Relaxed point defects in Se2O5 (P21/c)

Each is one defect in a periodic cell, named by the atoms that it adds and removes. Nearby atoms may have rearranged, and its site needn't be the most stable one. Unless it was free, the lattice is the bulk crystal's, which may come from another functional.

S in place of one Se atom (O80SSe31), loosely relaxed in r2SCAN+rVV10:
112
Lattice="8.9885 -6.9557 -0.0303 8.9885 6.9557 -0.0303 -0.5154 0 13.5801" pbc="T T T"
O 5.418 1.082 0.481
O 9.891 1.098 0.465
O 14.415 1.08 0.456
O 9.772 -5.87 0.656
O 3.499 2.741 1.615
O 7.965 2.745 1.623
O 12.494 2.74 1.588
O 8.16 -4.374 1.741
Se 4.44 1.436 1.723
Se 8.909 1.442 1.707
Se 13.433 1.432 1.695
S 8.958 -5.557 1.79
Se 8.247 -1.704 1.838
Se 12.74 -1.707 1.828
Se 8.267 5.326 1.844
O 5.353 -1.763 1.897
O 9.848 -1.75 1.878
O 14.341 -1.765 1.865
Se 3.752 -1.704 1.859
O 9.86 5.185 1.865
O 3.365 0.136 2.09
O 7.839 0.123 2.055
O 12.354 0.136 2.06
O 16.952 0.236 2.054
O 9.928 -5.549 2.997
O 5.495 1.482 3.088
O 9.966 1.468 3.072
O 14.487 1.477 3.06
O 7.725 -1.991 3.638
O 12.223 -1.996 3.634
O 3.234 -1.99 3.667
O 7.742 5.032 3.658
O 9.846 -3.378 4.594
O 9.842 3.613 4.63
O 5.362 -3.347 4.656
O 5.365 3.611 4.661
Se 9.458 -5.215 4.836
O 3.375 1.71 4.849
O 12.363 1.71 4.821
O 7.861 -5.277 4.871
O 7.866 1.701 4.85
Se 4.975 1.767 4.892
Se 9.467 1.771 4.876
Se 13.963 1.767 4.862
Se 8.791 -2.067 4.993
Se 4.29 -2.047 5.029
Se 13.277 -2.047 4.998
Se 8.79 4.926 5.019
O 9.741 -0.769 5.106
O 5.233 -0.742 5.142
O 14.216 -0.739 5.112
O 0.762 -0.739 5.188
O 7.822 -2.421 6.241
O 12.298 -2.403 6.239
O 3.314 -2.403 6.272
O 7.81 4.564 6.259
O 14.149 2.395 7.245
O 9.682 -4.578 7.271
O 5.157 2.392 7.273
O 9.655 2.401 7.257
O 7.756 -6.22 8.422
O 3.237 0.739 8.416
O 7.735 0.743 8.392
O 12.228 0.74 8.384
Se 8.699 -4.915 8.51
Se 4.181 2.043 8.518
Se 8.677 2.048 8.5
Se 13.172 2.045 8.488
Se 3.492 -1.769 8.648
Se 7.991 -1.769 8.622
Se 12.482 -1.769 8.616
Se 7.992 5.188 8.634
O 5.093 -1.708 8.688
O 9.592 -1.699 8.664
O 14.083 -1.709 8.653
O 9.592 5.244 8.674
O 7.627 -3.613 8.873
O 12.098 -3.609 8.855
O 7.604 3.349 8.869
O 12.099 3.346 8.856
O 9.749 -4.958 9.893
O 5.236 1.996 9.88
O 9.732 2 9.864
O 14.226 1.998 9.851
O 7.471 -1.473 10.424
O 11.967 -1.482 10.424
O 7.476 5.482 10.446
O 2.976 -1.482 10.457
O 9.598 -0.129 11.43
O 14.094 -0.133 11.419
O 0.61 -0.122 11.501
O 5.104 -0.132 11.451
O 7.61 -5.186 11.625
O 7.614 1.774 11.627
O 12.111 1.77 11.625
Se 9.211 -5.239 11.677
Se 4.722 1.711 11.689
Se 9.215 1.713 11.668
Se 13.712 1.708 11.66
O 3.121 1.772 11.653
Se 4.032 -1.433 11.821
Se 8.524 -1.431 11.791
Se 13.022 -1.434 11.787
Se 8.522 5.526 11.814
O 4.974 -2.738 11.927
O 9.467 -2.737 11.885
O 13.965 -2.739 11.892
O 9.471 4.226 11.917
O 7.548 -1.084 13.034
O 12.044 -1.083 13.03
O 3.055 -1.08 13.064
O 7.54 5.874 13.055

S in place of one Se atom (O80SSe31, charge +2), loosely relaxed in r2SCAN+rVV10:
112
Lattice="8.9885 -6.9557 -0.0303 8.9885 6.9557 -0.0303 -0.5154 0 13.5801" pbc="T T T"
O 9.404 -5.957 0.391
O 10.007 1.83 0.507
O 5.312 1.674 0.586
O 16.024 1.001 0.737
O 14.969 2.007 0.774
O 8.382 -3.896 1.236
S 8.514 -5.318 1.358
O 12.917 0.203 1.372
Se 8.36 -1.44 1.588
O 9.953 -1.414 1.654
O 7.913 0.427 1.722
Se 9.085 1.674 1.815
O 14.462 -2.211 1.885
Se 12.876 -2.042 1.88
Se 3.834 -1.593 1.906
O 5.43 -1.517 1.917
O 3.283 0.283 1.896
Se 13.651 1.54 1.947
Se 4.386 1.587 1.898
O 12.729 2.861 1.959
Se 8.371 4.883 1.968
O 9.965 4.934 1.98
O 12.335 -4.082 2.132
O 7.976 2.954 2.063
O 8.679 -5.872 2.671
O 5.423 1.353 3.223
O 10.048 1.422 3.151
O 14.556 1.222 3.325
O 12.391 -1.753 3.646
O 3.341 -1.776 3.723
O 7.85 -1.686 3.709
O 7.823 5.073 3.704
O 5.327 -3.38 4.712
O 5.316 3.558 4.663
O 9.858 3.59 4.705
O 9.729 -3.335 4.754
O 7.929 1.621 5.02
O 12.377 1.655 5.042
Se 13.341 -2.054 5.095
Se 4.333 -2.014 5.119
Se 8.762 -1.868 5.075
O 3.371 1.599 5.072
Se 4.965 1.709 5.092
Se 9.516 1.75 5.124
Se 8.825 4.897 5.139
Se 13.964 1.777 5.19
Se 9.308 -5.017 5.288
O 5.335 -0.769 5.347
O 9.718 6.211 5.345
O 7.716 -5.109 5.354
O 14.316 -0.806 5.372
O 9.859 -0.708 5.353
O 12.244 -2.451 6.222
O 3.276 -2.384 6.29
O 7.781 -2.243 6.344
O 7.753 4.46 6.276
O 9.712 -4.559 7.208
O 5.159 2.448 7.299
O 9.653 2.426 7.253
O 14.083 2.519 7.316
O 7.656 0.71 8.112
O 12.075 0.796 8.134
O 16.683 0.746 8.158
O 3.152 0.769 8.222
Se 8.619 1.964 8.448
Se 8.659 -4.959 8.492
Se 8.006 -1.731 8.528
Se 12.459 -1.722 8.545
O 14.052 -1.592 8.501
Se 4.137 2.023 8.5
Se 13.03 2.047 8.486
O 9.538 5.297 8.533
Se 3.479 -1.658 8.633
O 5.074 -1.581 8.61
O 9.599 -1.634 8.554
Se 7.945 5.17 8.56
O 7.667 -3.613 8.842
O 12.153 -3.604 8.95
O 7.654 3.273 8.967
O 12.12 3.362 9.05
O 9.731 -5.153 9.767
O 9.676 1.613 9.756
O 14.105 1.626 9.787
O 5.191 1.694 9.821
O 12.033 -1.305 10.346
O 3.043 -1.263 10.403
O 7.5 5.552 10.353
O 7.565 -1.317 10.46
O 5.093 4.077 11.358
O 9.597 4.074 11.374
O 7.546 -5.372 11.488
O 5.019 -2.836 11.555
O 0.623 -0.253 11.626
Se 13.71 1.579 11.619
O 3.105 1.705 11.636
Se 9.261 1.651 11.629
Se 9.125 -5.425 11.725
Se 13.075 -1.66 11.683
Se 4.705 1.664 11.665
O 7.662 1.693 11.664
O 12.114 1.661 11.72
Se 8.583 5.3 11.675
O 9.418 -2.864 11.831
Se 4.081 -1.539 11.771
Se 8.561 -1.506 11.811
O 14.097 -0.263 11.803
O 5.144 -0.189 11.76
O 9.685 -0.207 11.804
O 12.114 -1.812 12.969
O 3.082 -1.48 13.044
O 7.675 5.275 13.005
O 7.517 -1.273 13.096

S in place of one Se atom (O80SSe31, charge -2), loosely relaxed in r2SCAN+rVV10:
112
Lattice="8.9885 -6.9557 -0.0303 8.9885 6.9557 -0.0303 -0.5154 0 13.5801" pbc="T T T"
O 9.778 -5.98 0.396
O 14.349 1.013 0.433
O 5.396 1.087 0.518
O 9.936 1.239 0.512
O 8.095 -4.484 1.359
S 8.884 -5.665 1.484
O 12.495 2.708 1.601
O 16.86 0.13 1.663
Se 13.418 1.388 1.7
O 7.883 -0.018 1.843
Se 8.921 1.348 1.838
Se 4.452 1.398 1.793
O 7.959 2.65 1.798
O 3.514 2.711 1.757
O 9.898 5.149 1.814
Se 8.292 5.225 1.831
Se 3.766 -1.754 1.892
O 5.368 -1.808 1.922
O 14.305 -1.802 1.941
Se 12.705 -1.747 1.874
O 9.985 -1.822 1.993
O 3.378 0.099 2.136
O 12.337 0.1 2.097
Se 8.438 -1.802 2.431
O 9.741 -5.687 2.741
O 14.523 1.438 3.027
O 9.952 1.255 3.144
O 5.535 1.407 3.145
O 7.833 5.232 3.613
O 3.275 -2.064 3.681
O 12.178 -2.014 3.702
O 8.746 -3.474 4.053
O 8.423 -0.986 4.088
Se 9.114 -5.054 4.547
O 9.834 3.728 4.611
O 5.466 -3.348 4.667
O 5.376 3.6 4.662
O 7.645 -5.723 4.754
O 12.429 1.734 4.766
Se 14.032 1.73 4.839
O 3.406 1.679 4.877
Se 5.003 1.729 4.936
Se 4.339 -2.098 5.043
Se 13.275 -2.091 5.037
Se 8.952 5.076 4.982
O 7.907 1.685 5.136
O 5.235 -0.76 5.162
O 14.166 -0.758 5.188
O 0.925 -0.591 5.151
Se 9.505 1.682 5.226
Se 9.349 -1.665 5.439
O 9.873 -0.092 5.971
O 7.871 4.804 6.185
O 3.362 -2.476 6.277
O 12.275 -2.473 6.26
O 7.977 -1.946 6.447
O 9.658 -4.471 7.163
O 9.71 2.442 7.286
O 14.13 2.424 7.255
O 5.143 2.485 7.305
O 7.67 0.799 8.177
O 7.728 -6.143 8.279
Se 8.673 -4.837 8.39
Se 8.006 -1.685 8.402
O 3.225 0.796 8.382
O 12.192 0.78 8.356
Se 8.693 2.007 8.522
Se 4.178 2.087 8.542
Se 13.16 2.064 8.496
Se 8.004 5.216 8.493
O 9.603 5.335 8.545
Se 3.473 -1.732 8.616
Se 12.433 -1.719 8.633
O 5.07 -1.636 8.637
O 9.6 -1.616 8.622
O 14.032 -1.623 8.643
O 7.6 -3.53 8.731
O 7.677 3.371 8.861
O 12.13 3.376 8.945
O 12.123 -3.572 8.97
O 9.688 -4.937 9.792
O 14.23 1.932 9.845
O 9.633 1.753 9.865
O 5.247 1.942 9.89
O 7.49 5.571 10.28
O 2.975 -1.357 10.401
O 11.931 -1.376 10.422
O 7.478 -1.412 10.47
O 0.612 -0.13 11.403
O 7.572 -5.212 11.546
O 5.131 -0.156 11.522
O 14.121 -0.162 11.458
Se 9.175 -5.236 11.598
O 3.125 1.717 11.649
O 12.12 1.719 11.611
O 9.507 4.178 11.568
Se 8.558 5.478 11.636
Se 4.727 1.677 11.705
Se 13.722 1.684 11.657
O 4.914 -2.782 11.772
O 9.453 -2.843 11.756
O 13.915 -2.773 11.774
Se 8.382 -1.615 11.846
Se 4.013 -1.447 11.779
Se 13.009 -1.439 11.774
O 9.529 -0.24 11.788
O 7.55 1.642 11.916
Se 9.148 1.511 11.979
O 7.582 5.662 12.908
O 3.045 -1.158 13.042
O 12.061 -1.144 13.049
O 7.47 -1.513 13.166

S in place of one Se atom (O80SSe31, charge -1, atomic moments summing to 0.9 μB), loosely relaxed in r2SCAN+rVV10:
112
Lattice="8.9885 -6.9557 -0.0303 8.9885 6.9557 -0.0303 -0.5154 0 13.5801" pbc="T T T"
O 9.805 -5.885 0.543
O 14.413 1.048 0.451
O 5.375 1.128 0.493
O 9.958 1.277 0.515
O 8.172 -4.387 1.584
O 12.536 2.733 1.608
S 8.944 -5.586 1.656
O 12.451 -4.218 1.674
Se 13.465 1.418 1.708
O 7.814 0.13 1.794
O 16.903 0.226 1.839
Se 4.42 1.44 1.762
Se 8.949 1.445 1.789
O 8.018 2.762 1.827
O 9.894 5.211 1.823
O 5.38 -1.755 1.908
O 14.308 -1.799 1.928
Se 3.777 -1.718 1.873
Se 12.711 -1.712 1.853
Se 8.293 5.307 1.853
O 9.899 -1.701 1.991
Se 8.299 -1.647 2.112
O 3.373 0.121 2.126
O 12.373 0.133 2.093
O 9.84 -5.648 2.896
O 9.938 1.2 3.145
O 5.502 1.486 3.108
O 14.538 1.463 3.059
O 7.832 5.183 3.647
O 3.281 -2.054 3.663
O 12.151 -2.004 3.667
O 8.033 -1.253 3.929
O 8.715 -3.677 4.381
O 9.84 3.615 4.573
O 5.458 -3.327 4.677
O 5.331 3.635 4.682
Se 9.269 -5.295 4.764
O 12.423 1.758 4.799
O 7.775 -5.925 4.886
O 3.375 1.702 4.855
Se 4.974 1.769 4.912
Se 14.023 1.769 4.864
Se 4.331 -2.064 5.032
Se 13.206 -2.064 5.033
O 7.876 1.551 5.038
Se 8.953 4.961 4.979
O 0.973 -0.727 5.137
O 5.218 -0.723 5.145
Se 9.478 1.547 5.064
Se 9.089 -1.824 5.211
O 14.102 -0.738 5.205
O 9.915 -0.281 5.519
O 12.189 -2.468 6.236
O 7.911 4.704 6.214
O 3.359 -2.45 6.269
O 7.907 -1.944 6.398
O 9.63 -4.499 7.207
O 14.163 2.417 7.249
O 9.702 2.351 7.269
O 5.124 2.453 7.279
O 7.661 0.757 8.244
O 7.729 -6.159 8.368
O 3.211 0.771 8.383
O 12.227 0.761 8.351
Se 8.673 -4.855 8.465
Se 8.002 -1.671 8.499
Se 8.676 1.993 8.488
Se 4.163 2.065 8.523
Se 13.181 2.056 8.484
Se 8.017 5.177 8.527
Se 3.485 -1.748 8.614
O 5.083 -1.662 8.646
Se 12.441 -1.745 8.613
O 14.042 -1.675 8.609
O 9.601 -1.586 8.616
O 9.615 5.273 8.594
O 7.63 -3.53 8.812
O 7.65 3.339 8.842
O 12.102 -3.59 8.93
O 12.123 3.359 8.89
O 9.726 -4.943 9.838
O 14.241 1.962 9.842
O 9.663 1.795 9.851
O 5.235 1.951 9.869
O 7.492 5.501 10.333
O 2.98 -1.407 10.413
O 11.957 -1.4 10.415
O 7.5 -1.37 10.454
O 14.127 -0.152 11.438
O 0.607 -0.133 11.436
O 5.126 -0.149 11.496
O 7.6 -5.191 11.594
Se 9.201 -5.249 11.637
O 3.117 1.729 11.631
O 12.131 1.73 11.616
O 9.497 -2.802 11.733
O 9.593 -0.188 11.699
Se 4.717 1.685 11.685
Se 13.733 1.69 11.651
O 9.486 4.193 11.742
Se 8.532 5.494 11.71
O 4.947 -2.767 11.812
O 13.943 -2.766 11.79
Se 8.47 -1.547 11.815
Se 4.023 -1.446 11.787
Se 13.028 -1.438 11.768
Se 9.191 1.593 11.783
O 7.589 1.671 11.768
O 3.057 -1.14 13.047
O 12.078 -1.126 13.04
O 7.553 5.777 12.962
O 7.536 -1.416 13.123

S in place of one Se atom (O80SSe31, charge +1, atomic moments summing to 0.9 μB), loosely relaxed in r2SCAN+rVV10:
112
Lattice="8.9885 -6.9557 -0.0303 8.9885 6.9557 -0.0303 -0.5154 0 13.5801" pbc="T T T"
O 5.396 1.137 0.502
O 14.462 1.088 0.471
O 9.871 1.35 0.478
O 9.781 -5.812 0.686
O 12.558 2.751 1.642
O 8.108 -4.39 1.651
O 12.46 -4.208 1.674
Se 13.479 1.427 1.715
S 8.946 -5.559 1.849
Se 12.763 -1.706 1.842
Se 4.412 1.438 1.754
Se 8.946 1.5 1.788
O 7.87 2.786 1.766
O 14.365 -1.778 1.889
Se 3.777 -1.709 1.869
O 5.379 -1.714 1.926
O 9.855 -1.705 1.878
Se 8.257 -1.646 1.858
Se 8.255 4.801 1.866
O 9.85 4.817 1.895
O 3.319 0.129 2.04
O 12.368 0.143 2.027
O 7.829 0.221 2.026
O 17.11 0.231 2.139
O 9.94 -5.321 3.004
O 5.45 1.42 3.132
O 14.519 1.419 3.093
O 9.973 1.527 3.118
O 12.235 -1.945 3.649
O 7.739 4.812 3.638
O 3.25 -1.96 3.676
O 7.758 -1.926 3.657
O 5.36 -3.358 4.626
O 5.329 3.584 4.647
O 9.869 -3.294 4.68
O 7.871 -5.187 4.845
O 12.382 1.681 4.836
O 9.891 3.601 4.754
Se 9.47 -5.127 4.866
O 3.342 1.682 4.901
Se 4.943 1.747 4.938
Se 13.983 1.755 4.889
Se 4.307 -2.054 5.038
Se 13.29 -2.043 5.013
O 7.896 1.731 4.969
Se 9.492 1.783 5.05
Se 8.79 4.901 5.032
O 9.687 6.233 5.014
Se 8.784 -2.004 5.051
O 14.267 -0.763 5.129
O 5.256 -0.755 5.174
O 9.726 -0.701 5.192
O 12.298 -2.385 6.246
O 3.315 -2.417 6.267
O 7.773 -2.385 6.256
O 7.777 4.598 6.252
O 9.636 2.443 7.242
O 9.636 -4.528 7.301
O 5.148 2.436 7.279
O 14.163 2.443 7.253
O 7.66 0.77 8.238
O 12.217 0.763 8.31
O 16.663 0.762 8.329
O 3.209 0.762 8.36
Se 8.635 -4.904 8.516
Se 8.624 2.046 8.461
Se 4.159 2.059 8.507
Se 13.167 2.06 8.473
Se 3.496 -1.746 8.632
Se 7.961 -1.732 8.623
Se 12.482 -1.741 8.606
O 14.082 -1.682 8.645
O 9.559 -1.639 8.632
Se 7.971 5.248 8.611
O 9.569 5.334 8.608
O 5.096 -1.675 8.669
O 12.099 -3.59 8.887
O 7.636 3.366 8.921
O 12.112 3.363 8.887
O 7.629 -3.592 8.976
O 9.708 1.838 9.786
O 14.215 1.944 9.84
O 9.714 -5.081 9.88
O 5.219 1.951 9.867
O 2.987 -1.414 10.427
O 7.476 -1.369 10.418
O 11.973 -1.414 10.405
O 7.5 5.578 10.409
O 5.124 -0.136 11.503
O 14.126 -0.149 11.471
O 7.579 -5.254 11.622
O 0.649 -0.166 11.628
O 9.637 -0.165 11.553
O 3.096 1.74 11.64
O 7.611 1.74 11.588
Se 9.213 1.683 11.606
O 12.104 1.73 11.623
O 9.535 4.161 11.641
Se 9.182 -5.288 11.656
Se 4.699 1.697 11.673
Se 13.707 1.686 11.65
O 4.99 -2.754 11.815
O 9.453 -2.785 11.762
Se 8.528 -1.463 11.783
Se 4.041 -1.45 11.793
Se 13.028 -1.45 11.77
O 4.977 4.193 11.826
Se 8.564 5.442 11.762
O 12.063 -1.144 13.034
O 3.07 -1.165 13.059
O 7.563 -1.191 13.058
O 7.614 5.586 13.063
